Relaxed structures from a DFT study of these cases:
- solid Ti(C4H9O)(C6H6NO)2(OiPr) (C4H9O has SMILES CC(C)C[O-], C6H6NO has SMILES [O-]Cc1ccccn1); molecular crystal, 4 formula units per primitive cell
- gaseous Ti(C4H9O)(C6H6NO)2(OiPr) (C4H9O has SMILES CC(C)C[O-], C6H6NO has SMILES [O-]Cc1ccccn1); 4 formula units per primitive cell

They can include metastable forms, forms that only their symmetry keeps from distorting, and reference structures, such as a clean host or a free molecule. Many lattices were held, and may come from another functional.

The crystal (TiC19H28N2O4), relaxed in rev-vdW-DF2 with the lattice free:
{"group": "P2_1/c", "cell": {"a": 8.936, "b": 12.376, "c": 18.34, "beta": 99.57}, "sites": [["C", "4e", 0.0012, 0.6514, 0.0088], ["C", "4e", 0.0412, 0.566, 0.6044], ["C", "4e", 0.0457, 0.1135, 0.427], ["C", "4e", 0.0564, 0.6075, 0.1469], ["C", "4e", 0.1005, 0.1496, 0.5574], ["C", "4e", 0.1296, 0.0225, 0.1513], ["C", "4e", 0.19, 0.2425, 0.7672], ["C", "4e", 0.2412, 0.0805, 0.11], ["C", "4e", 0.2419, 0.1394, 0.7543], ["C", "4e", 0.248, 0.112, 0.5571], ["C", "4e", 0.2798, 0.6913, 0.4136], ["C", "4e", 0.2867, 0.0768, 0.4907], ["C", "4e", 0.2906, 0.6391, 0.3392], ["C", "4e", 0.3182, 0.6884, 0.912], ["C", "4e", 0.3852, 0.6361, 0.477], ["C", "4e", 0.3979, 0.1189, 0.7713], ["C", "4e", 0.4332, 0.1991, 0.3154], ["C", "4e", 0.4741, 0.6053, 0.1497], ["C", "4e", 0.4951, 0.2007, 0.8019], ["H", "4e", 0.0301, 0.0311, 0.9448], ["H", "4e", 0.0331, 0.1094, 0.8632], ["H", "4e", 0.0467, 0.0816, 0.1667], ["H", "4e", 0.0638, 0.1759, 0.6086], ["H", "4e", 0.07, 0.236, 0.253], ["H", "4e", 0.0911, 0.691, 0.1656], ["H", "4e", 0.1175, 0.6801, 0.011], ["H", "4e", 0.1199, 0.6247, 0.5857], ["H", "4e", 0.16, 0.0769, 0.732], ["H", "4e", 0.1611, 0.6838, 0.4235], ["H", "4e", 0.1623, 0.5654, 0.1392], ["H", "4e", 0.1826, 0.1158, 0.0577], ["H", "4e", 0.2194, 0.6827, 0.2938], ["H", "4e", 0.2533, 0.5543, 0.3377], ["H", "4e", 0.2997, 0.1461, 0.144], ["H", "4e", 0.3185, 0.6524, 0.9677], ["H", "4e", 0.3274, 0.0229, 0.0973], ["H", "4e", 0.3329, 0.1089, 0.6074], ["H", "4e", 0.3635, 0.5485, 0.4775], ["H", "4e", 0.3709, 0.6688, 0.5314], ["H", "4e", 0.3824, 0.5894, 0.1826], ["H", "4e", 0.3825, 0.6864, 0.6856], ["H", "4e", 0.4004, 0.0471, 0.4871], ["H", "4e", 0.4093, 0.6414, 0.3292], ["H", "4e", 0.4149, 0.6302, 0.0937], ["H", "4e", 0.4353, 0.6793, 0.9], ["H", "4e", 0.4454, 0.0404, 0.7606], ["H", "4e", 0.4948, 0.1476, 0.029], ["N", "4e", 0.187, 0.0764, 0.427], ["N", "4e", 0.2839, 0.1782, 0.2974], ["O", "4e", 0.0142, 0.0531, 0.3016], ["O", "4e", 0.2105, 0.5237, 0.7171], ["O", "4e", 0.2158, 0.6321, 0.8588], ["O", "4e", 0.4368, 0.0139, 0.3538], ["Ti", "4e", 0.2216, 0.0045, 0.3171]]}

A free molecule (19 C, 28 H, 2 N, 4 O and 1 Ti atoms), relaxed in rev-vdW-DF2:
54
pbc="F F F"
H 2.204 -3.5 4.478
H 0.756 4.652 3.51
H -0.256 -2.99 4.315
H 2.815 3.833 2.312
H 3.743 -2.604 2.709
H -1.411 3.438 3.152
H -1.061 -1.579 2.376
H 2.6 1.82 0.802
H 3.774 -0.436 0.937
H 3.436 -1.878 -0.041
H -2.231 0.877 2.442
H -2.495 1.877 0.997
H 1.587 0.605 -3.795
H 1.934 2.313 -4.199
H 0.247 1.712 -4.205
H 1.244 4.159 -2.479
H 0.449 3.66 -0.958
H -0.433 3.535 -2.505
H -3.224 -4.446 -2.005
H -4.053 -3.446 -3.223
H -4.246 -3.078 -1.494
H -3.253 -1.031 -3.663
H -1.871 -0.378 -2.737
H -3.432 -0.645 -1.93
H -2.263 -2.113 -0.182
H -1.307 -3.538 -0.719
H 2.065 1.901 -1.734
H -1.614 -2.845 -3.084
O 2.142 -0.294 -0.343
O -1.459 0.117 0.67
O -0.418 -1.707 -1.008
O 0.181 1.09 -1.611
C 1.814 -2.896 3.655
C 0.708 3.783 2.85
C 0.447 -2.614 3.571
C 1.855 3.331 2.189
C 2.67 -2.4 2.678
C -0.494 3.112 2.656
C -0.008 -1.839 2.512
C 1.75 2.221 1.36
C 2.136 -1.629 1.641
C -0.52 2.004 1.804
N 0.825 -1.355 1.573
N 0.586 1.573 1.177
C 2.943 -1.043 0.506
C -1.758 1.198 1.485
C 1.222 1.637 -3.698
C 0.555 3.427 -2.029
C -3.525 -3.417 -2.258
C -2.74 -1.05 -2.688
C -1.582 -2.493 -0.975
C 1.072 2.002 -2.222
C -2.321 -2.474 -2.318
Ti 0.216 -0.158 -0.258

A free molecule (19 C, 28 H, 2 N, 4 O and 1 Ti atoms), relaxed in rev-vdW-DF2:
54
pbc="F F F"
H -4.298 -1.606 -2.872
H 3.757 -0.129 -4.713
H -2.721 -3.359 -1.986
H 2.407 1.953 -4.282
H -3.803 0.809 -2.405
H 3.675 -1.99 -3.032
H -0.706 -2.597 -0.663
H 1.027 2.067 -2.166
H -1.544 2.364 -1.867
H -2.422 2.211 -0.332
H 1.909 -2.934 -1.106
H 3.19 -2.105 -0.195
H 1.32 3.417 2.506
H 2.776 4.341 2.031
H 2.939 2.832 2.98
H 4.346 3.329 0.199
H 3.918 1.75 -0.519
H 4.487 1.832 1.17
H -3.012 0.321 1.521
H -4.417 -0.356 2.388
H -3.554 -1.347 1.183
H -4.034 -2.183 4.18
H -2.381 -2.751 4.521
H -3.175 -3.182 2.985
H -0.434 -1.779 3.32
H -1.163 -2.225 1.756
H 1.85 3.028 0.112
H -2.37 -0.33 3.837
O -0.402 1.771 -0.235
O 1.26 -1.562 0.311
O -0.507 -0.268 1.931
O 1.879 1.238 1.119
C -3.415 -1.321 -2.297
C 3.146 -0.038 -3.813
C -2.542 -2.298 -1.808
C 2.396 1.119 -3.579
C -3.143 0.019 -2.041
C 3.102 -1.072 -2.884
C -1.43 -1.892 -1.08
C 1.63 1.192 -2.423
C -2.005 0.348 -1.299
C 2.308 -0.924 -1.743
N -1.172 -0.595 -0.833
N 1.589 0.189 -1.528
C -1.6 1.757 -0.933
C 2.182 -1.955 -0.646
C 2.367 3.329 2.181
C 3.887 2.348 0.404
C -3.422 -0.591 1.978
C -3.049 -2.376 3.729
C -1.089 -1.406 2.506
C 2.448 2.512 0.894
C -2.486 -1.116 3.068
Ti 0.503 0.211 0.471
